Relaxed structures from a DFT study of the Ti-terminated rock-salt TiN(111) / fcc Cu(111) junction

They can include metastable forms and reference structures, such as a clean host or a free molecule. Learned potentials proposed many of the starting structures, and made any amorphous part.

The stack (Cu65N36Ti45, net moment 9.6 μB), relaxed in r2SCAN under constraints:
146
Lattice="9.0472 0 0 -4.5236 7.8351 0 0 0 34" pbc="T T F"
Ti 0 0 6.5
Ti 3.016 0 6.5
Ti 6.031 0 6.5
Ti -1.508 2.612 6.5
Ti 1.508 2.612 6.5
Ti 4.524 2.612 6.5
Ti -3.016 5.223 6.5
Ti 0 5.223 6.5
Ti 3.016 5.223 6.5
N 1.508 0.871 7.716
N 4.524 0.871 7.716
N 7.539 0.871 7.716
N 0 3.482 7.716
N 3.016 3.482 7.716
N 6.031 3.482 7.716
N -1.508 6.094 7.716
N 1.508 6.094 7.716
N 4.524 6.094 7.716
Ti 0 1.741 8.931
Ti 3.016 1.741 8.931
Ti 6.031 1.741 8.931
Ti -1.508 4.353 8.931
Ti 1.508 4.353 8.931
Ti 4.524 4.353 8.931
Ti -3.016 6.964 8.931
Ti 0 6.964 8.931
Ti 3.016 6.964 8.931
N 0 0 10.147
N 3.016 0 10.147
N 6.031 0 10.147
N -1.508 2.612 10.147
N 1.508 2.612 10.147
N 4.524 2.612 10.147
N -3.016 5.223 10.147
N 0 5.223 10.147
N 3.016 5.223 10.147
Ti 1.509 0.87 11.371
Ti 4.523 0.87 11.374
Ti 7.538 0.87 11.371
Ti 0 3.483 11.371
Ti 3.016 3.482 11.37
Ti 6.031 3.482 11.37
Ti -1.508 6.094 11.373
Ti 1.508 6.095 11.374
Ti 4.523 6.093 11.37
N 0 1.741 12.571
N 3.017 1.737 12.578
N 6.031 1.738 12.578
N -1.505 4.355 12.577
N 1.506 4.354 12.577
N 4.523 4.352 12.576
N -3.014 6.965 12.577
N 0 6.964 12.584
N 3.011 6.966 12.578
Ti 6.026 0 13.826
Ti -1.509 2.613 13.807
Ti 1.51 2.61 13.806
Ti 4.521 2.608 13.816
Ti -3.012 5.223 13.816
Ti 0.002 5.229 13.823
Ti 3.014 5.227 13.816
Ti -1.505 7.83 13.824
Ti 4.522 7.834 13.805
N 1.504 0.86 15.032
N 7.531 0.879 15.034
N 0.01 3.484 15.031
N 3.02 3.477 15.023
N 6.033 3.488 15.021
N 4.518 6.092 15.022
N 4.518 0.869 15.065
N -1.507 6.088 15.058
N 1.513 6.097 15.061
Ti 0 1.741 16.13
Ti 2.982 1.754 16.147
Ti 6.031 1.774 16.146
Ti -1.505 4.32 16.147
Ti 1.53 4.335 16.143
Ti 4.524 4.353 16.129
Ti -3.041 6.951 16.142
Ti 3.047 6.985 16.146
Ti -0.002 6.956 16.167
Cu 8.77 0.323 18.31
Cu 1.383 2.279 18.301
Cu -1.11 2.733 18.307
Cu 5.641 3.436 18.336
Cu 3.14 3.917 18.337
Cu 4.786 5.819 18.333
Cu 6.379 0.765 18.4
Cu 4.073 1.609 18.415
Cu 0.44 4.618 18.381
Cu -1.882 5.411 18.403
Cu 2.313 6.185 18.419
Cu -2.317 7.824 18.38
Cu -0.01 7.027 18.613
Cu -0.008 1.778 20.424
Cu 6.596 2.355 20.446
Cu 1.706 3.614 20.441
Cu -3.807 7.21 20.442
Cu 2.449 1.236 20.481
Cu 4.177 3.008 20.48
Cu -0.766 4.184 20.479
Cu 5.886 4.794 20.473
Cu 3.48 5.379 20.478
Cu 2.811 7.758 20.491
Cu 4.89 0.59 20.57
Cu 1.022 5.973 20.563
Cu -1.425 6.624 20.56
Cu 1.031 0.782 22.536
Cu 7.647 1.381 22.539
Cu 0.333 3.187 22.535
Cu 3.462 0.187 22.584
Cu 5.21 1.998 22.573
Cu 2.768 2.598 22.554
Cu -2.107 3.786 22.554
Cu 4.511 4.396 22.565
Cu 2.083 4.991 22.57
Cu -0.368 5.593 22.584
Cu -2.808 6.2 22.57
Cu 3.826 6.803 22.557
Cu 1.389 7.408 22.586
Cu 8.681 0.37 24.628
Cu 6.245 0.973 24.628
Cu 3.809 1.575 24.628
Cu 1.374 2.178 24.628
Cu -1.062 2.781 24.628
Cu 5.549 3.383 24.628
Cu 3.114 3.986 24.628
Cu 0.678 4.589 24.628
Cu -1.758 5.192 24.628
Cu 4.853 5.794 24.628
Cu 2.418 6.397 24.628
Cu -0.018 7 24.628
Cu -2.454 7.602 24.628
Cu 4.853 0.571 26.703
Cu 2.418 1.174 26.703
Cu -0.018 1.776 26.703
Cu 6.593 2.379 26.703
Cu 4.157 2.982 26.703
Cu 1.722 3.584 26.703
Cu -0.714 4.187 26.703
Cu 5.897 4.79 26.703
Cu 3.462 5.392 26.703
Cu 1.026 5.995 26.703
Cu -1.41 6.598 26.703
Cu -3.846 7.201 26.703
Cu 2.766 7.803 26.703

The stack (Cu65N36Ti45, net moment 9.6 μB), relaxed in r2SCAN under constraints:
146
Lattice="9.0472 0 0 -4.5236 7.8351 0 0 0 34" pbc="T T F"
Ti 0 0 6.5
Ti 3.016 0 6.5
Ti 6.031 0 6.5
Ti -1.508 2.612 6.5
Ti 1.508 2.612 6.5
Ti 4.524 2.612 6.5
Ti -3.016 5.223 6.5
Ti 0 5.223 6.5
Ti 3.016 5.223 6.5
N 1.508 0.871 7.716
N 4.524 0.871 7.716
N 7.539 0.871 7.716
N 0 3.482 7.716
N 3.016 3.482 7.716
N 6.031 3.482 7.716
N -1.508 6.094 7.716
N 1.508 6.094 7.716
N 4.524 6.094 7.716
Ti 0 1.741 8.931
Ti 3.016 1.741 8.931
Ti 6.031 1.741 8.931
Ti -1.508 4.353 8.931
Ti 1.508 4.353 8.931
Ti 4.524 4.353 8.931
Ti -3.016 6.964 8.931
Ti 0 6.964 8.931
Ti 3.016 6.964 8.931
N 0 0 10.147
N 3.016 0 10.147
N 6.031 0 10.147
N -1.508 2.612 10.147
N 1.508 2.612 10.147
N 4.524 2.612 10.147
N -3.016 5.223 10.147
N 0 5.223 10.147
N 3.016 5.223 10.147
Ti 1.507 0.871 11.37
Ti 4.524 0.871 11.371
Ti 7.54 0.871 11.37
Ti 0 3.481 11.369
Ti 3.015 3.482 11.374
Ti 6.032 3.483 11.374
Ti -1.509 6.094 11.371
Ti 1.508 6.093 11.371
Ti 4.523 6.094 11.374
N 0 1.74 12.576
N 3.019 1.743 12.577
N 6.029 1.742 12.577
N -1.512 4.354 12.578
N 1.51 4.353 12.577
N 4.524 4.352 12.584
N -3.016 6.961 12.577
N 0 6.964 12.572
N 3.016 6.96 12.578
Ti 3.015 0.001 13.807
Ti -1.51 2.614 13.815
Ti 1.512 2.611 13.814
Ti 4.526 2.617 13.824
Ti -0.001 5.221 13.806
Ti 3.019 5.217 13.823
Ti 6.025 5.223 13.824
Ti 1.509 7.834 13.807
Ti 4.522 7.831 13.815
N 1.509 0.874 15.022
N 4.534 0.87 15.031
N 7.543 0.866 15.022
N -0.005 3.479 15.022
N -1.514 6.101 15.031
N 1.503 6.082 15.031
N 3.017 3.475 15.061
N 6.036 3.484 15.061
N 4.518 6.094 15.061
Ti 0 1.739 16.125
Ti 3.021 1.704 16.145
Ti 6.055 1.723 16.147
Ti 1.482 4.339 16.146
Ti -1.479 4.374 16.144
Ti -3.014 6.992 16.147
Ti -0.001 6.963 16.135
Ti 2.981 6.977 16.144
Ti 4.523 4.351 16.165
Cu 3.399 0.078 18.309
Cu 1.102 0.777 18.327
Cu 7.663 1.273 18.325
Cu 0.287 3.176 18.326
Cu -0.253 5.515 18.309
Cu 1.384 7.47 18.308
Cu 4.959 1.951 18.392
Cu 2.655 2.747 18.399
Cu 6.852 3.54 18.399
Cu 2.224 5.182 18.391
Cu -2.652 5.935 18.394
Cu 4.068 6.778 18.399
Cu 4.525 4.357 18.606
Cu 2.451 1.179 20.446
Cu 0.008 1.751 20.448
Cu -0.719 4.154 20.446
Cu 2.813 7.756 20.447
Cu 4.865 0.53 20.454
Cu 6.588 2.293 20.493
Cu 1.71 3.618 20.491
Cu 1.043 5.992 20.453
Cu -1.363 6.57 20.453
Cu -3.752 7.179 20.492
Cu 4.15 2.95 20.563
Cu 5.944 4.74 20.561
Cu 3.497 5.399 20.561
Cu 3.48 0.15 22.545
Cu -0.343 5.567 22.545
Cu 1.399 7.383 22.545
Cu 1.051 0.757 22.552
Cu 7.665 1.347 22.552
Cu 5.22 1.945 22.573
Cu 2.767 2.56 22.571
Cu 0.345 3.159 22.552
Cu -2.074 3.745 22.572
Cu 4.528 4.367 22.592
Cu 2.084 4.979 22.572
Cu -2.767 6.176 22.572
Cu 3.843 6.794 22.571
Cu 8.699 0.34 24.625
Cu 6.263 0.943 24.625
Cu 3.828 1.545 24.625
Cu 1.392 2.148 24.625
Cu -1.044 2.751 24.625
Cu 5.568 3.353 24.625
Cu 3.132 3.956 24.625
Cu 0.696 4.559 24.625
Cu -1.74 5.161 24.625
Cu 4.872 5.764 24.625
Cu 2.436 6.367 24.625
Cu 0 6.97 24.625
Cu -2.436 7.572 24.625
Cu 4.872 0.541 26.701
Cu 2.436 1.144 26.701
Cu 0 1.746 26.701
Cu 6.611 2.349 26.701
Cu 4.176 2.952 26.701
Cu 1.74 3.554 26.701
Cu -0.696 4.157 26.701
Cu 5.916 4.76 26.701
Cu 3.48 5.362 26.701
Cu 1.044 5.965 26.701
Cu -1.392 6.568 26.701
Cu -3.828 7.17 26.701
Cu 2.784 7.773 26.701

One of the parted halves (N36Ti45), relaxed in r2SCAN with the first 36 atoms held:
81
Lattice="9.0472 0 0 -4.5236 7.8351 0 0 0 34" pbc="T T F"
Ti 0 0 6.5
Ti 3.016 0 6.5
Ti 6.031 0 6.5
Ti -1.508 2.612 6.5
Ti 1.508 2.612 6.5
Ti 4.524 2.612 6.5
Ti -3.016 5.223 6.5
Ti 0 5.223 6.5
Ti 3.016 5.223 6.5
N 1.508 0.871 7.716
N 4.524 0.871 7.716
N 7.539 0.871 7.716
N 0 3.482 7.716
N 3.016 3.482 7.716
N 6.031 3.482 7.716
N -1.508 6.094 7.716
N 1.508 6.094 7.716
N 4.524 6.094 7.716
Ti 0 1.741 8.931
Ti 3.016 1.741 8.931
Ti 6.031 1.741 8.931
Ti -1.508 4.353 8.931
Ti 1.508 4.353 8.931
Ti 4.524 4.353 8.931
Ti -3.016 6.964 8.931
Ti 0 6.964 8.931
Ti 3.016 6.964 8.931
N 0 0 10.147
N 3.016 0 10.147
N 6.031 0 10.147
N -1.508 2.612 10.147
N 1.508 2.612 10.147
N 4.524 2.612 10.147
N -3.016 5.223 10.147
N 0 5.223 10.147
N 3.016 5.223 10.147
Ti 1.508 0.87 11.372
Ti 4.524 0.87 11.372
Ti 7.54 0.871 11.372
Ti 0 3.482 11.371
Ti 3.016 3.482 11.372
Ti 6.031 3.482 11.372
Ti -1.508 6.094 11.372
Ti 1.508 6.094 11.372
Ti 4.523 6.093 11.372
N 0 1.74 12.567
N 3.016 1.74 12.567
N 6.031 1.74 12.567
N -1.508 4.352 12.566
N 1.508 4.352 12.567
N 4.524 4.352 12.567
N -3.016 6.963 12.566
N 0 6.964 12.567
N 3.016 6.963 12.566
Ti -1.508 2.611 13.806
Ti 1.508 2.611 13.805
Ti 4.524 2.611 13.806
Ti -3.016 5.223 13.806
Ti 0 5.223 13.806
Ti 3.016 5.223 13.806
Ti -4.523 7.834 13.805
Ti -1.508 7.834 13.806
Ti 1.508 7.834 13.806
N 1.508 0.869 15.048
N 4.524 0.869 15.048
N 7.54 0.869 15.048
N 0 3.481 15.048
N 3.016 3.481 15.048
N 6.031 3.481 15.048
N -1.508 6.093 15.047
N 1.508 6.093 15.048
N 4.524 6.092 15.047
Ti 0 1.739 16.116
Ti 3.016 1.739 16.117
Ti 6.032 1.74 16.117
Ti -1.508 4.352 16.117
Ti 1.507 4.351 16.117
Ti 4.523 4.35 16.116
Ti -3.015 6.962 16.116
Ti 0 6.963 16.117
Ti 3.016 6.962 16.117

One of the parted halves (N36Ti45, net moment 16.9 μB), relaxed in r2SCAN with the first 36 atoms held:
81
Lattice="9.0472 0 0 -4.5236 7.8351 0 0 0 34" pbc="T T F"
Ti 0 0 6.5
Ti 3.016 0 6.5
Ti 6.031 0 6.5
Ti -1.508 2.612 6.5
Ti 1.508 2.612 6.5
Ti 4.524 2.612 6.5
Ti -3.016 5.223 6.5
Ti 0 5.223 6.5
Ti 3.016 5.223 6.5
N 1.508 0.871 7.716
N 4.524 0.871 7.716
N 7.539 0.871 7.716
N 0 3.482 7.716
N 3.016 3.482 7.716
N 6.031 3.482 7.716
N -1.508 6.094 7.716
N 1.508 6.094 7.716
N 4.524 6.094 7.716
Ti 0 1.741 8.931
Ti 3.016 1.741 8.931
Ti 6.031 1.741 8.931
Ti -1.508 4.353 8.931
Ti 1.508 4.353 8.931
Ti 4.524 4.353 8.931
Ti -3.016 6.964 8.931
Ti 0 6.964 8.931
Ti 3.016 6.964 8.931
N 0 0 10.147
N 3.016 0 10.147
N 6.031 0 10.147
N -1.508 2.612 10.147
N 1.508 2.612 10.147
N 4.524 2.612 10.147
N -3.016 5.223 10.147
N 0 5.223 10.147
N 3.016 5.223 10.147
Ti 1.508 0.87 11.368
Ti 4.523 0.87 11.368
Ti 7.54 0.871 11.367
Ti 0 3.482 11.368
Ti 3.016 3.482 11.367
Ti 6.032 3.482 11.368
Ti -1.508 6.094 11.367
Ti 1.508 6.093 11.368
Ti 4.523 6.093 11.368
N 0 1.74 12.582
N 3.016 1.74 12.583
N 6.031 1.74 12.583
N -1.508 4.352 12.583
N 1.508 4.352 12.583
N 4.524 4.352 12.582
N -3.016 6.963 12.583
N 0 6.963 12.582
N 3.016 6.964 12.583
Ti -1.508 2.61 13.821
Ti 1.508 2.611 13.821
Ti 4.524 2.611 13.821
Ti -3.016 5.222 13.821
Ti 0 5.223 13.821
Ti 3.016 5.222 13.821
Ti -4.523 7.834 13.821
Ti -1.508 7.834 13.821
Ti 1.508 7.834 13.821
N 1.507 0.87 15.044
N 4.525 0.87 15.044
N 7.539 0.867 15.044
N 0.002 3.482 15.044
N 3.016 3.479 15.044
N 6.03 3.482 15.044
N -1.508 6.091 15.044
N 1.507 6.093 15.044
N 4.525 6.093 15.044
Ti -0.004 1.741 16.15
Ti 3.016 1.735 16.149
Ti 6.035 1.741 16.149
Ti -1.508 4.346 16.149
Ti 1.512 4.353 16.149
Ti 4.52 4.353 16.15
Ti -3.012 6.964 16.149
Ti -0.004 6.965 16.15
Ti 3.016 6.958 16.149

One of the parted halves (Cu65), relaxed in r2SCAN with the first 26 atoms held:
65
Lattice="9.0472 0 0 -4.5236 7.8351 0 0 0 34" pbc="T T F"
Cu 8.681 0.37 24.628
Cu 6.245 0.973 24.628
Cu 3.809 1.575 24.628
Cu 1.374 2.178 24.628
Cu -1.062 2.781 24.628
Cu 5.549 3.383 24.628
Cu 3.114 3.986 24.628
Cu 0.678 4.589 24.628
Cu -1.758 5.192 24.628
Cu 4.853 5.794 24.628
Cu 2.418 6.397 24.628
Cu -0.018 7 24.628
Cu -2.454 7.602 24.628
Cu 4.853 0.571 26.703
Cu 2.418 1.174 26.703
Cu -0.018 1.776 26.703
Cu 6.593 2.379 26.703
Cu 4.157 2.982 26.703
Cu 1.722 3.584 26.703
Cu -0.714 4.187 26.703
Cu 5.897 4.79 26.703
Cu 3.462 5.392 26.703
Cu 1.026 5.995 26.703
Cu -1.41 6.598 26.703
Cu -3.846 7.201 26.703
Cu 2.766 7.803 26.703
Cu 8.679 0.365 18.434
Cu 6.244 0.968 18.436
Cu 3.807 1.571 18.436
Cu 1.371 2.173 18.436
Cu -1.064 2.776 18.435
Cu 5.548 3.38 18.434
Cu 3.112 3.982 18.434
Cu 0.677 4.584 18.437
Cu -1.76 5.187 18.435
Cu 4.852 5.79 18.435
Cu 2.416 6.392 18.437
Cu -0.019 6.995 18.439
Cu -2.456 7.597 18.437
Cu 4.853 0.57 20.492
Cu 2.417 1.171 20.492
Cu -0.019 1.773 20.492
Cu 6.593 2.378 20.491
Cu 4.157 2.98 20.49
Cu 1.721 3.581 20.491
Cu -0.714 4.186 20.491
Cu 5.898 4.787 20.492
Cu 3.462 5.39 20.491
Cu 1.027 5.992 20.493
Cu -1.41 6.595 20.492
Cu -3.846 7.198 20.492
Cu 2.764 7.801 20.492
Cu 3.459 0.169 22.56
Cu 1.024 0.771 22.56
Cu 7.635 1.374 22.56
Cu 5.2 1.977 22.559
Cu 2.764 2.579 22.56
Cu 0.329 3.183 22.559
Cu -2.106 3.785 22.56
Cu 4.504 4.387 22.56
Cu 2.068 4.99 22.56
Cu -0.367 5.594 22.56
Cu -2.803 6.195 22.561
Cu 3.808 6.798 22.56
Cu 1.372 7.401 22.56
